Relaxed structures from a DFT study of these cases:
- H2O adsorbed on a full inhibitor layer of pivalic acid (bound by tBuCOOH + OH* → C5H9O2* + H2O; 3.3 per nm²) on amorphous HfO2 with 6.7 OH per nm²
- the reaction C5H9O2* + H2O → tBuCOOH + OH* at a full inhibitor layer of pivalic acid (bound by tBuCOOH + OH* → C5H9O2* + H2O; 3.3 per nm²) on amorphous HfO2 with 6.7 OH per nm²

They can include metastable forms and reference structures, such as a clean host or a free molecule. Learned potentials proposed many of the starting structures, and made any amorphous part.

A slab (C20H46Hf28O67), relaxed in r2SCAN+rVV10 with the first 49 atoms held:
161
Lattice="11.0452 0 0 -0.3012 10.8186 0 0 0 32.5" pbc="T T F"
H 3.936 6.808 6
O 4.147 7.473 6.655
H 0.503 1.544 7.021
H 2.618 3.776 7.005
O 1.034 0.885 7.479
O 1.971 3.436 7.627
H 6.892 8.544 7.691
O 1.544 9.102 7.869
O 9.528 8.735 8.066
Hf 3.057 7.979 8.209
H 4.377 10.627 8.22
O 2.018 6.307 8.3
O 4.565 9.685 8.312
O 6.901 8.257 8.61
Hf -0.088 9.996 8.559
O 10.165 4.413 8.75
Hf 2.333 1.742 8.914
O 4.261 1.958 8.916
Hf 1.026 4.792 8.981
H 6.879 6.044 8.958
O 9.872 0.572 9.287
O 6.962 5.309 9.578
O 7.571 2.533 9.751
Hf 8.725 8.243 9.782
O 1.72 0.124 9.932
Hf 5.617 9.168 10.042
O 1.548 3.061 10.13
Hf 8.717 4.309 10.109
O 3.958 7.954 10.117
Hf 5.618 2.347 10.356
O 9.403 6.454 10.389
O 10.53 9.066 10.431
O 5.564 0.263 10.567
Hf 8.797 1.012 10.78
O 7.66 9.826 10.836
O 0.983 5.385 10.872
O 5.046 4.194 10.951
O 6.887 7.56 10.973
O 9.74 2.813 11.216
Hf 6.206 5.764 11.69
O 1.466 8.172 11.661
Hf 0.733 10.249 11.7
Hf -0.152 6.857 11.828
Hf 0.517 3.438 11.92
O 7.726 4.499 11.956
O 4.279 2.079 12.061
O 6.846 1.814 12.203
Hf 3.387 7.977 12.179
O 5.192 9.052 12.168
O 10.022 0.185 12.232
O 1.05 1.501 12.379
O 4.183 6.153 12.365
O 10.266 5.025 12.571
O 2.832 10.183 12.617
Hf 5.147 0.308 12.685
Hf 4.032 3.971 12.778
O 9.382 8.119 12.777
Hf 7.344 8.696 12.786
O 2.042 4.123 13.151
O 6.78 6.868 13.477
Hf 7.427 3.195 13.572
O 5.782 4.349 13.581
O 6.637 10.453 13.59
O 0.465 9.908 13.721
O 0.388 6.83 13.865
Hf 10.796 1.058 13.986
O 8.852 1.739 14.228
O -0.047 3.134 14.19
O 2.976 8.093 14.269
O 3.812 2.844 14.57
Hf 10.231 5.121 14.551
O 4.39 0.231 14.704
Hf 10.108 8.598 14.715
Hf 2.253 10.06 14.74
O 8.268 4.734 14.76
O 7.896 8.711 14.916
O 6.553 1.956 15.077
Hf 1.876 3.354 15.059
H 4.997 6.448 15.123
Hf 7.926 0.245 15.219
O 1.591 1.209 15.158
O 3.213 5.274 15.275
O 9.608 10.516 15.313
Hf 7.496 6.638 15.407
Hf 1.812 6.825 15.376
O 9.54 6.809 15.553
O 0.757 4.992 15.814
O 0.83 8.56 15.831
Hf 4.785 1.831 15.913
O 5.476 6.377 15.968
O 6.362 0.106 16.928
O 2.919 3.341 16.94
O 2.769 9.892 16.88
O 5.501 3.591 17.029
H 6.435 3.853 17.007
Hf 4.109 5.162 17.057
O 7.703 5.384 17.287
O 2.747 6.799 17.28
O 8.364 0.867 17.35
O 7.712 7.554 17.495
H 0.127 10.641 17.603
O 3.779 1.025 17.651
C 7.254 0.474 17.789
H 2.717 2.923 17.782
H 2.829 7.598 17.808
C 2.782 10.79 17.758
C 8.012 6.419 17.964
H 10.359 5.096 18.098
H 10.648 6.836 18.079
H 0.863 1.441 18.168
C 0.796 0.389 18.46
H 1.237 8.636 18.532
C 10.301 6.005 18.697
O 5.009 6.17 18.899
C 1.851 10.668 18.959
O 3.488 4.621 19.121
H 4.875 10.028 19.06
H 5.258 1.771 19.223
C 8.869 6.254 19.206
H 6.34 9.072 19.226
H 0.069 0.312 19.27
C 6.978 0.406 19.277
H 8.482 4.134 19.397
C 1.68 9.202 19.353
H 6.815 2.574 19.474
H 9.255 8.356 19.477
H -0.069 5.902 19.551
H 2.64 8.755 19.636
C 5.837 9.978 19.568
C 6.229 1.681 19.703
C 4.246 5.494 19.654
H 8.601 10.316 19.713
H 8.887 1.256 19.863
H 2.758 1.731 19.884
C 8.305 0.35 20.032
C 8.391 5.038 19.999
C 2.636 0.678 20.146
C 8.856 7.52 20.052
H 1.013 9.128 20.216
H 7.346 5.149 20.292
H 7.848 7.783 20.377
H 3.593 0.315 20.525
H 5.666 9.904 20.645
H 6.076 1.643 20.785
H 8.997 4.919 20.9
H 9.481 7.38 20.937
H 1.902 0.613 20.952
H 2.29 6.783 21.044
H 8.107 0.255 21.103
H 4.651 7.81 21.101
H 2.108 5.035 21.241
C 4.179 5.695 21.156
H 6.058 6.775 21.321
H 4.117 3.546 21.496
C 2.705 5.899 21.533
H 5.747 4.232 21.577
C 5.008 6.9 21.585
C 4.698 4.411 21.82
H 2.623 6.037 22.614
H 4.936 7.031 22.666
H 4.611 4.504 22.905

A slab (C20H48Hf28O68), relaxed in r2SCAN+rVV10 with the first 49 atoms held:
164
Lattice="11.0452 0 0 -0.3012 10.8186 0 0 0 32.5" pbc="T T F"
H 3.936 6.808 6
O 4.147 7.473 6.655
H 0.503 1.544 7.021
H 2.618 3.776 7.005
O 1.034 0.885 7.479
O 1.971 3.436 7.627
H 6.892 8.544 7.691
O 1.544 9.102 7.869
O 9.528 8.735 8.066
Hf 3.057 7.979 8.209
H 4.377 10.627 8.22
O 2.018 6.307 8.3
O 4.565 9.685 8.312
O 6.901 8.257 8.61
Hf -0.088 9.996 8.559
O 10.165 4.413 8.75
Hf 2.333 1.742 8.914
O 4.261 1.958 8.916
Hf 1.026 4.792 8.981
H 6.879 6.044 8.958
O 9.872 0.572 9.287
O 6.962 5.309 9.578
O 7.571 2.533 9.751
Hf 8.725 8.243 9.782
O 1.72 0.124 9.932
Hf 5.617 9.168 10.042
O 1.548 3.061 10.13
Hf 8.717 4.309 10.109
O 3.958 7.954 10.117
Hf 5.618 2.347 10.356
O 9.403 6.454 10.389
O 10.53 9.066 10.431
O 5.564 0.263 10.567
Hf 8.797 1.012 10.78
O 7.66 9.826 10.836
O 0.983 5.385 10.872
O 5.046 4.194 10.951
O 6.887 7.56 10.973
O 9.74 2.813 11.216
Hf 6.206 5.764 11.69
O 1.466 8.172 11.661
Hf 0.733 10.249 11.7
Hf -0.152 6.857 11.828
Hf 0.517 3.438 11.92
O 7.726 4.499 11.956
O 4.279 2.079 12.061
O 6.846 1.814 12.203
Hf 3.387 7.977 12.179
O 5.192 9.052 12.168
O 10.028 0.186 12.233
O 4.179 6.148 12.349
O 1.061 1.501 12.372
O 10.265 5.027 12.58
O 2.829 10.174 12.624
Hf 5.162 0.304 12.68
Hf 4.011 3.964 12.756
O 9.396 8.131 12.758
Hf 7.363 8.7 12.781
O 2.039 4.115 13.135
O 6.814 6.893 13.504
Hf 7.455 3.188 13.587
O 5.772 4.359 13.57
O 6.64 10.459 13.576
O 0.472 9.908 13.716
O 0.392 6.844 13.867
Hf 10.819 1.067 13.983
O 8.866 1.742 14.188
O -0.038 3.136 14.192
O 3.032 8.086 14.298
O 3.825 2.846 14.568
Hf 10.175 5.134 14.562
O 4.411 0.172 14.705
Hf 10.118 8.611 14.702
Hf 2.245 10.058 14.743
O 8.25 4.688 14.79
H 5.63 5.109 14.879
O 7.963 8.817 14.895
O 1.627 1.198 15.15
O 6.542 1.94 15.07
Hf 1.865 3.376 15.059
Hf 7.972 0.239 15.19
O 3.154 5.213 15.248
O 9.664 10.557 15.341
Hf 1.817 6.807 15.373
H 4.793 8.086 15.433
Hf 7.407 6.777 15.513
O 9.471 6.837 15.494
O 0.718 5.002 15.821
O 5.703 5.595 15.773
O 0.845 8.554 15.83
Hf 4.767 1.791 15.892
O 5.564 8.117 16.03
H 5.639 9.024 16.376
O 2.912 3.277 16.933
O 2.831 9.826 16.878
O 6.162 10.743 16.895
Hf 4.154 5.055 16.986
H 6.39 3.651 17.064
O 5.473 3.368 17.19
O 2.891 6.779 17.202
O 8.315 1.009 17.292
O 7.866 5.544 17.36
O 7.881 7.712 17.578
O 3.852 0.951 17.658
H 0.212 10.462 17.683
C 7.299 0.438 17.752
H 2.721 2.892 17.793
H 3.018 7.545 17.768
C 2.863 10.712 17.77
C 8.207 6.566 18.023
H 10.835 6.94 18.02
H 10.539 5.201 18.07
H 0.914 1.286 18.202
C 0.885 0.24 18.518
H 1.412 8.512 18.599
C 10.515 6.115 18.662
O 5.088 6.099 18.776
C 1.967 10.568 18.992
O 3.521 4.61 19.088
H 4.957 9.959 19.084
C 7.065 0.337 19.244
C 9.11 6.379 19.232
H 6.433 9.003 19.195
H 5.36 1.724 19.282
H 0.184 0.16 19.351
H 8.656 4.267 19.392
C 1.856 9.101 19.402
H 6.933 2.499 19.495
H 0.185 6.019 19.484
H 9.591 8.455 19.549
H 8.716 10.261 19.542
C 4.331 5.461 19.573
C 5.939 9.908 19.554
C 6.345 1.608 19.726
H 2.836 8.687 19.664
H 8.987 1.192 19.779
C 8.429 0.268 19.934
H 2.833 1.658 19.888
C 8.647 5.155 20.024
C 9.153 7.625 20.104
C 2.749 0.605 20.162
H 1.213 9.012 20.281
H 7.632 5.295 20.4
H 8.159 7.928 20.44
H 3.723 0.275 20.527
H 5.802 9.83 20.635
H 6.236 1.542 20.812
H 9.313 4.99 20.874
H 8.285 0.117 21.006
H 2.032 0.524 20.982
H 9.774 7.437 20.984
H 4.728 7.804 21.023
C 4.351 5.673 21.076
H 2.431 6.707 21.097
H 6.191 6.83 21.069
H 2.31 4.956 21.308
H 4.364 3.526 21.425
H 5.979 4.244 21.376
C 5.171 6.902 21.445
C 2.903 5.836 21.556
C 4.95 4.403 21.701
H 5.206 7.011 22.531
H 2.894 5.975 22.64
H 4.945 4.499 22.79

A slab (C20H48Hf28O68), relaxed in r2SCAN+rVV10 with the first 49 atoms held:
164
Lattice="11.0452 0 0 -0.3012 10.8186 0 0 0 32.5" pbc="T T F"
H 3.936 6.808 6
O 4.147 7.473 6.655
H 0.503 1.544 7.021
H 2.618 3.776 7.005
O 1.034 0.885 7.479
O 1.971 3.436 7.627
H 6.892 8.544 7.691
O 1.544 9.102 7.869
O 9.528 8.735 8.066
Hf 3.057 7.979 8.209
H 4.377 10.627 8.22
O 2.018 6.307 8.3
O 4.565 9.685 8.312
O 6.901 8.257 8.61
Hf -0.088 9.996 8.559
O 10.165 4.413 8.75
Hf 2.333 1.742 8.914
O 4.261 1.958 8.916
Hf 1.026 4.792 8.981
H 6.879 6.044 8.958
O 9.872 0.572 9.287
O 6.962 5.309 9.578
O 7.571 2.533 9.751
Hf 8.725 8.243 9.782
O 1.72 0.124 9.932
Hf 5.617 9.168 10.042
O 1.548 3.061 10.13
Hf 8.717 4.309 10.109
O 3.958 7.954 10.117
Hf 5.618 2.347 10.356
O 9.403 6.454 10.389
O 10.53 9.066 10.431
O 5.564 0.263 10.567
Hf 8.797 1.012 10.78
O 7.66 9.826 10.836
O 0.983 5.385 10.872
O 5.046 4.194 10.951
O 6.887 7.56 10.973
O 9.74 2.813 11.216
Hf 6.206 5.764 11.69
O 1.466 8.172 11.661
Hf 0.733 10.249 11.7
Hf -0.152 6.857 11.828
Hf 0.517 3.438 11.92
O 7.726 4.499 11.956
O 4.279 2.079 12.061
O 6.846 1.814 12.203
Hf 3.387 7.977 12.179
O 5.192 9.052 12.168
O 10.023 0.186 12.232
O 1.05 1.502 12.38
O 4.181 6.152 12.369
O 10.27 5.026 12.57
O 2.834 10.185 12.615
Hf 5.146 0.308 12.687
Hf 4.027 3.97 12.773
O 9.384 8.118 12.776
Hf 7.348 8.699 12.781
O 2.039 4.133 13.161
O 6.783 6.867 13.462
Hf 7.423 3.191 13.573
O 5.777 4.351 13.578
O 6.641 10.455 13.583
O 0.466 9.91 13.723
O 0.388 6.829 13.872
Hf 10.799 1.062 13.988
O 8.853 1.747 14.22
O -0.042 3.138 14.194
O 2.968 8.097 14.267
O 3.807 2.858 14.57
Hf 10.237 5.123 14.552
O 4.391 0.245 14.704
O 8.272 4.741 14.727
Hf 10.111 8.596 14.718
Hf 2.257 10.069 14.739
O 7.894 8.702 14.915
O 6.549 1.958 15.091
Hf 1.877 3.365 15.075
H 5.029 6.246 15.053
Hf 7.928 0.246 15.212
O 1.593 1.214 15.16
O 3.208 5.272 15.32
O 9.607 10.516 15.312
Hf 7.498 6.625 15.376
Hf 1.815 6.832 15.386
O 9.536 6.81 15.562
O 0.748 4.992 15.833
O 0.821 8.56 15.838
Hf 4.775 1.856 15.919
O 5.485 6.294 15.912
O 6.454 0.005 16.922
O 2.777 9.889 16.863
O 2.949 3.299 16.952
H 6.425 3.847 17.034
O 5.49 3.588 17.065
Hf 4.096 5.176 17.118
O 7.78 5.319 17.238
O 8.379 0.962 17.319
O 2.71 6.793 17.296
O 7.611 7.474 17.519
O 3.876 0.976 17.664
H 0.19 10.815 17.711
C 7.324 0.448 17.77
H 2.709 2.936 17.81
C 2.854 10.755 17.767
C 7.987 6.335 17.961
H 2.628 7.476 17.966
H 10.629 5.848 18.112
H 5.763 7.155 18.164
H 1.097 1.547 18.302
H 10.256 7.555 18.371
H 1.196 8.689 18.444
O 5.272 6.394 18.509
C 0.945 0.498 18.568
C 10.224 6.565 18.83
H 9.065 4.059 19.038
H 4.984 9.96 19.04
C 1.959 10.628 18.994
O 3.339 4.686 19.114
C 8.783 6.208 19.241
H 6.464 9.012 19.188
C 7.09 0.329 19.263
H 5.385 1.705 19.281
H 4.687 6.62 19.326
C 1.658 9.168 19.308
H 0.246 0.465 19.406
H 6.958 2.488 19.49
C 5.947 9.903 19.545
H 2.559 8.626 19.615
H 8.755 10.256 19.552
C 6.369 1.603 19.734
H -0.183 6.576 19.716
H 9.002 1.174 19.839
C 8.701 4.779 19.771
C 8.448 0.244 19.963
H 3.152 1.531 19.975
H 0.578 4.408 20.006
H 7.667 4.527 20.018
H 8.377 8.216 19.953
H 1.65 3.016 20.125
H 0.953 9.11 20.142
C 2.856 0.51 20.21
C 3.149 5.376 20.179
C 8.293 7.19 20.302
O 3.651 6.504 20.375
H 7.252 6.998 20.571
H 5.78 9.8 20.62
H 3.436 10.801 20.58
C 1.221 3.845 20.683
H 9.3 4.688 20.68
H 6.251 1.557 20.82
H 8.297 0.062 21.03
H 2.117 0.542 21.013
H 8.903 7.082 21.202
C 2.31 4.733 21.282
H 3.783 3.134 21.489
H 0.6 3.429 21.481
H 1.008 6.447 21.604
C 3.288 3.883 22.111
C 1.691 5.811 22.171
H 4.052 4.511 22.573
H 2.458 6.45 22.606
H 2.742 3.364 22.903
H 1.126 5.339 22.978

A slab (C20H46Hf28O67), relaxed in r2SCAN+rVV10 with the first 49 atoms held:
161
Lattice="11.0452 0 0 -0.3012 10.8186 0 0 0 32.5" pbc="T T F"
H 3.936 6.808 6
O 4.147 7.473 6.655
H 0.503 1.544 7.021
H 2.618 3.776 7.005
O 1.034 0.885 7.479
O 1.971 3.436 7.627
H 6.892 8.544 7.691
O 1.544 9.102 7.869
O 9.528 8.735 8.066
Hf 3.057 7.979 8.209
H 4.377 10.627 8.22
O 2.018 6.307 8.3
O 4.565 9.685 8.312
O 6.901 8.257 8.61
Hf -0.088 9.996 8.559
O 10.165 4.413 8.75
Hf 2.333 1.742 8.914
O 4.261 1.958 8.916
Hf 1.026 4.792 8.981
H 6.879 6.044 8.958
O 9.872 0.572 9.287
O 6.962 5.309 9.578
O 7.571 2.533 9.751
Hf 8.725 8.243 9.782
O 1.72 0.124 9.932
Hf 5.617 9.168 10.042
O 1.548 3.061 10.13
Hf 8.717 4.309 10.109
O 3.958 7.954 10.117
Hf 5.618 2.347 10.356
O 9.403 6.454 10.389
O 10.53 9.066 10.431
O 5.564 0.263 10.567
Hf 8.797 1.012 10.78
O 7.66 9.826 10.836
O 0.983 5.385 10.872
O 5.046 4.194 10.951
O 6.887 7.56 10.973
O 9.74 2.813 11.216
Hf 6.206 5.764 11.69
O 1.466 8.172 11.661
Hf 0.733 10.249 11.7
Hf -0.152 6.857 11.828
Hf 0.517 3.438 11.92
O 7.726 4.499 11.956
O 4.279 2.079 12.061
O 6.846 1.814 12.203
Hf 3.387 7.977 12.179
O 5.192 9.052 12.168
O 10.016 0.182 12.234
O 1.041 1.498 12.376
O 4.183 6.151 12.353
O 10.268 5.023 12.574
O 2.83 10.184 12.61
Hf 5.149 0.31 12.682
Hf 4.033 3.977 12.793
O 9.386 8.119 12.777
Hf 7.352 8.7 12.775
O 2.039 4.087 13.157
O 6.787 6.87 13.472
Hf 7.43 3.189 13.571
O 5.787 4.344 13.597
O 6.645 10.448 13.576
O 0.466 9.908 13.721
O 0.389 6.83 13.86
Hf 10.8 1.062 13.987
O 8.858 1.744 14.22
O -0.045 3.135 14.214
O 3.004 8.101 14.277
O 3.816 2.845 14.604
Hf 10.239 5.115 14.552
O 4.398 0.229 14.69
Hf 10.112 8.604 14.717
Hf 2.256 10.075 14.74
O 8.274 4.734 14.763
O 7.901 8.711 14.915
O 6.559 1.926 15.063
Hf 1.883 3.352 15.091
Hf 7.93 0.242 15.208
O 1.6 1.212 15.155
O 3.229 5.306 15.156
H 4.942 7.009 15.289
O 9.614 10.518 15.313
Hf 7.511 6.648 15.387
Hf 1.806 6.835 15.361
O 9.543 6.808 15.554
O 0.77 5.008 15.816
O 0.832 8.558 15.827
Hf 4.797 1.808 15.923
O 5.471 6.613 16.004
O 2.769 9.929 16.847
O 6.387 0.022 16.893
O 5.553 3.591 16.925
Hf 4.193 5.177 16.868
O 2.939 3.431 16.968
H 6.497 3.813 16.963
O 7.549 5.394 17.243
O 2.805 6.756 17.219
O 8.346 0.884 17.331
O 7.78 7.537 17.545
H 0.483 0.077 17.696
O 3.843 1.012 17.676
C 7.272 0.391 17.762
C 2.832 10.785 17.767
H 2.671 3.331 17.922
H 2.729 7.38 17.945
C 7.944 6.367 17.979
H 10.422 5.325 18.068
H 1.196 8.685 18.343
H 1.098 1.577 18.428
H 10.468 7.059 18.405
C 0.926 0.511 18.594
C 10.203 6.085 18.82
H 8.586 3.906 19.026
O 4.147 5.181 18.959
H 4.938 9.842 18.971
C 1.936 10.614 18.987
H 6.416 8.89 19.086
C 7.037 0.211 19.246
C 8.721 6.06 19.245
C 1.638 9.137 19.232
H 5.326 1.585 19.314
H 0.217 0.409 19.417
H 2.551 8.6 19.52
C 5.901 9.768 19.476
H 8.704 10.142 19.493
H 6.9 2.359 19.577
O 2.538 3.756 19.554
H 10.829 5.889 19.694
C 6.308 1.463 19.767
C 3.363 4.633 19.834
C 8.353 4.673 19.766
C 8.394 0.105 19.944
H 8.943 1.044 19.866
H 8.75 8.111 19.939
H 7.286 4.611 19.997
H 3.023 1.504 20.073
H 0.931 9.037 20.059
C 2.822 0.447 20.237
C 8.477 7.125 20.309
H 5.73 9.634 20.547
H 7.43 7.154 20.617
H 3.442 10.771 20.55
H 8.916 4.458 20.677
H 6.178 1.363 20.848
H 4.38 7.048 20.794
H 7.942 10.69 21
H 2.099 0.362 21.052
H 1.862 6.558 21.059
H 5.55 5.783 21.165
H 9.087 6.903 21.189
C 3.486 5.121 21.279
C 4.571 6.182 21.432
H 1.343 4.944 21.572
C 2.122 5.698 21.681
H 4.768 3.462 21.871
H 3.037 3.141 22.051
C 3.809 3.904 22.154
H 4.611 6.523 22.469
H 2.153 6.029 22.721
H 3.869 4.207 23.202

A slab (C15H38Hf28O66), relaxed in r2SCAN+rVV10 with the first 49 atoms held:
147
Lattice="11.0452 0 0 -0.3012 10.8186 0 0 0 32.5" pbc="T T F"
H 3.936 6.808 6
O 4.147 7.473 6.655
H 0.503 1.544 7.021
H 2.618 3.776 7.005
O 1.034 0.885 7.479
O 1.971 3.436 7.627
H 6.892 8.544 7.691
O 1.544 9.102 7.869
O 9.528 8.735 8.066
Hf 3.057 7.979 8.209
H 4.377 10.627 8.22
O 2.018 6.307 8.3
O 4.565 9.685 8.312
O 6.901 8.257 8.61
Hf -0.088 9.996 8.559
O 10.165 4.413 8.75
Hf 2.333 1.742 8.914
O 4.261 1.958 8.916
Hf 1.026 4.792 8.981
H 6.879 6.044 8.958
O 9.872 0.572 9.287
O 6.962 5.309 9.578
O 7.571 2.533 9.751
Hf 8.725 8.243 9.782
O 1.72 0.124 9.932
Hf 5.617 9.168 10.042
O 1.548 3.061 10.13
Hf 8.717 4.309 10.109
O 3.958 7.954 10.117
Hf 5.618 2.347 10.356
O 9.403 6.454 10.389
O 10.53 9.066 10.431
O 5.564 0.263 10.567
Hf 8.797 1.012 10.78
O 7.66 9.826 10.836
O 0.983 5.385 10.872
O 5.046 4.194 10.951
O 6.887 7.56 10.973
O 9.74 2.813 11.216
Hf 6.206 5.764 11.69
O 1.466 8.172 11.661
Hf 0.733 10.249 11.7
Hf -0.152 6.857 11.828
Hf 0.517 3.438 11.92
O 7.726 4.499 11.956
O 4.279 2.079 12.061
O 6.846 1.814 12.203
Hf 3.387 7.977 12.179
O 5.192 9.052 12.168
O 10.011 0.171 12.229
O 1.038 1.484 12.356
O 4.193 6.144 12.354
O 10.281 5.038 12.562
O 2.84 10.205 12.585
Hf 5.152 0.297 12.666
Hf 4.027 3.964 12.785
O 9.391 8.112 12.789
Hf 7.359 8.694 12.782
O 2.06 4.025 13.114
O 6.829 6.865 13.458
Hf 7.488 3.179 13.565
O 5.795 4.336 13.604
O 6.641 10.449 13.595
O 0.471 9.902 13.722
O 0.424 6.853 13.904
Hf 10.805 1.059 13.966
O 8.86 1.724 14.2
O -0.064 3.14 14.159
O 2.902 8.143 14.243
Hf 10.267 5.156 14.544
O 4.418 0.246 14.666
O 3.846 2.879 14.715
O 8.299 4.742 14.711
Hf 10.129 8.594 14.727
Hf 2.264 10.093 14.711
H 5.657 5.208 14.824
O 7.906 8.715 14.938
O 3.133 5.267 15.042
O 1.583 1.229 15.115
Hf 1.852 3.342 15.065
Hf 7.954 0.227 15.213
O 6.633 2 15.154
O 9.627 10.522 15.304
Hf 7.546 6.623 15.401
Hf 1.826 6.896 15.534
O 9.564 6.818 15.599
O 5.703 5.761 15.69
O 0.746 4.98 15.795
Hf 4.864 1.768 15.944
O 0.802 8.575 15.901
H 4.415 7.801 16.07
O 3.793 7.334 16.638
Hf 4.013 5.217 16.736
O 2.696 10.089 16.807
O 6.318 0.018 16.868
O 2.664 3.521 17.047
H 6.237 3.833 17.093
O 5.311 3.553 17.185
O 7.88 5.273 17.281
O 8.339 0.662 17.379
O 7.41 7.393 17.51
H 1.987 3.879 17.637
H 0.101 10.697 17.555
C 3.053 0.111 17.739
O 3.823 1.115 17.699
O 2.218 5.992 17.675
C 7.208 0.282 17.771
C 7.897 6.308 17.996
H 0.799 1.506 18.133
H 2.433 6.791 18.173
C 0.747 0.452 18.417
H 10.542 6.612 18.404
H 1.299 8.723 18.433
H 9.693 8.11 18.806
C 1.812 10.764 18.92
H 9.548 4.37 18.983
H 5.978 8.88 18.992
H 4.66 10.037 18.972
C 9.898 7.093 19.144
C 6.909 0.127 19.245
H 0.016 0.348 19.221
H 5.372 1.694 19.281
C 8.599 6.293 19.342
C 1.689 9.283 19.284
C 5.611 9.803 19.442
H 7.023 2.279 19.553
H 2.655 8.865 19.581
H 8.451 9.826 19.567
C 6.326 1.461 19.748
C 8.938 4.859 19.742
H 2.669 1.826 19.85
H 8.879 0.73 19.919
H 8.031 4.267 19.878
C 7.921 10.682 19.985
C 2.565 0.774 20.119
H 10.442 7.14 20.091
H 0.997 9.173 20.121
H 7.488 7.972 20.166
C 7.724 6.942 20.415
H 3.525 0.428 20.506
H 6.785 6.395 20.542
H 5.444 9.641 20.509
H 9.486 4.865 20.687
H 6.18 1.388 20.829
H 1.824 0.689 20.917
H 7.708 10.483 21.038
H 8.252 6.929 21.372

A slab (C15H38Hf28O66), relaxed in r2SCAN+rVV10 with the first 49 atoms held:
147
Lattice="11.0452 0 0 -0.3012 10.8186 0 0 0 32.5" pbc="T T F"
H 3.936 6.808 6
O 4.146 7.474 6.655
H 0.503 1.544 7.021
H 2.618 3.776 7.005
O 1.034 0.885 7.479
O 1.971 3.436 7.627
H 6.892 8.544 7.691
O 1.544 9.102 7.87
O 9.528 8.735 8.066
Hf 3.057 7.979 8.209
H 4.377 10.627 8.22
O 2.018 6.307 8.3
O 4.565 9.685 8.312
O 6.901 8.256 8.61
Hf -0.088 9.996 8.558
O 10.165 4.413 8.75
Hf 2.333 1.742 8.914
O 4.261 1.958 8.916
Hf 1.026 4.792 8.981
H 6.879 6.044 8.958
O 9.872 0.572 9.287
O 6.962 5.309 9.578
O 7.57 2.533 9.751
Hf 8.725 8.243 9.782
O 1.72 0.124 9.932
Hf 5.617 9.168 10.042
O 1.548 3.061 10.13
Hf 8.717 4.309 10.109
O 3.958 7.954 10.117
Hf 5.618 2.347 10.356
O 9.403 6.454 10.39
O 10.53 9.066 10.431
O 5.564 0.263 10.567
Hf 8.797 1.012 10.78
O 7.66 9.826 10.836
O 0.983 5.385 10.872
O 5.046 4.194 10.951
O 6.887 7.56 10.973
O 9.74 2.813 11.216
Hf 6.206 5.764 11.69
O 1.466 8.172 11.661
Hf 0.732 10.249 11.7
Hf -0.152 6.857 11.828
Hf 0.517 3.438 11.92
O 7.726 4.499 11.956
O 4.279 2.08 12.061
O 6.846 1.814 12.203
Hf 3.387 7.977 12.179
O 5.192 9.052 12.168
O 10.023 0.189 12.23
O 1.047 1.504 12.374
O 4.19 6.147 12.376
O 10.272 5.026 12.568
O 2.825 10.183 12.592
Hf 5.149 0.298 12.663
Hf 4.036 3.963 12.806
O 9.38 8.123 12.779
Hf 7.351 8.696 12.781
O 2.047 4.083 13.168
O 6.788 6.866 13.468
Hf 7.45 3.193 13.563
O 5.792 4.323 13.6
O 6.647 10.451 13.575
O 0.466 9.917 13.716
O 0.368 6.852 13.87
Hf 10.822 1.077 13.989
O 8.873 1.737 14.214
O -0.041 3.153 14.222
O 2.974 8.109 14.261
Hf 10.23 5.137 14.549
O 4.404 0.203 14.653
O 3.824 2.854 14.682
O 8.272 4.745 14.734
Hf 10.11 8.597 14.722
Hf 2.243 10.059 14.726
O 7.895 8.718 14.926
H 4.97 6.443 15.028
O 6.621 1.95 15.105
Hf 1.882 3.4 15.128
Hf 7.953 0.23 15.195
O 1.601 1.234 15.164
O 3.183 5.304 15.216
O 9.629 10.523 15.307
Hf 7.487 6.623 15.396
Hf 1.806 6.831 15.38
O 9.525 6.819 15.583
O 0.73 5.039 15.821
O 0.844 8.595 15.823
Hf 4.856 1.735 15.889
O 5.44 6.391 15.878
O 6.217 0.017 16.854
O 2.754 10.026 16.869
Hf 4.146 5.181 17.027
O 5.392 3.478 17.083
O 2.683 3.626 17.159
H 6.324 3.747 17.162
O 7.563 5.274 17.199
O 2.698 6.76 17.276
O 8.27 0.541 17.382
H 0.317 0.081 17.49
O 3.647 1.196 17.633
O 7.563 7.422 17.552
C 2.975 0.113 17.728
H 2.846 2.852 17.719
C 7.124 0.18 17.756
H 2.649 7.446 17.945
C 7.783 6.252 17.985
H 0.798 1.651 18.162
H 1.078 8.795 18.32
C 0.682 0.587 18.385
H 10.417 6.067 18.379
O 4.788 5.754 18.804
H 4.605 9.813 18.84
H 9.024 3.958 18.852
H 5.953 8.68 18.874
C 1.703 10.787 18.89
H 9.847 7.633 18.97
H 10.976 0.485 19.17
C 9.873 6.564 19.187
C 1.465 9.31 19.201
C 6.529 10.745 19.217
H 5.295 1.492 19.298
C 8.446 6.004 19.327
H 4.692 6.546 19.332
C 5.545 9.579 19.339
H 2.388 8.828 19.543
H 8.38 9.629 19.461
C 8.484 4.508 19.624
H 6.928 2.044 19.702
H 7.467 4.115 19.681
C 6.224 1.217 19.794
H 8.789 0.507 19.937
H 2.65 1.774 19.931
C 7.842 10.447 19.942
H 0.732 9.221 20.006
C 2.489 0.714 20.131
H 10.419 6.405 20.12
H 7.604 7.792 20.233
C 7.697 6.731 20.444
H 5.345 9.38 20.395
H 3.423 0.294 20.509
H 8.975 4.336 20.585
H 6.699 6.307 20.574
H 1.735 0.63 20.916
H 6.017 1.064 20.856
H 7.633 10.175 20.979
H 8.245 6.613 21.382
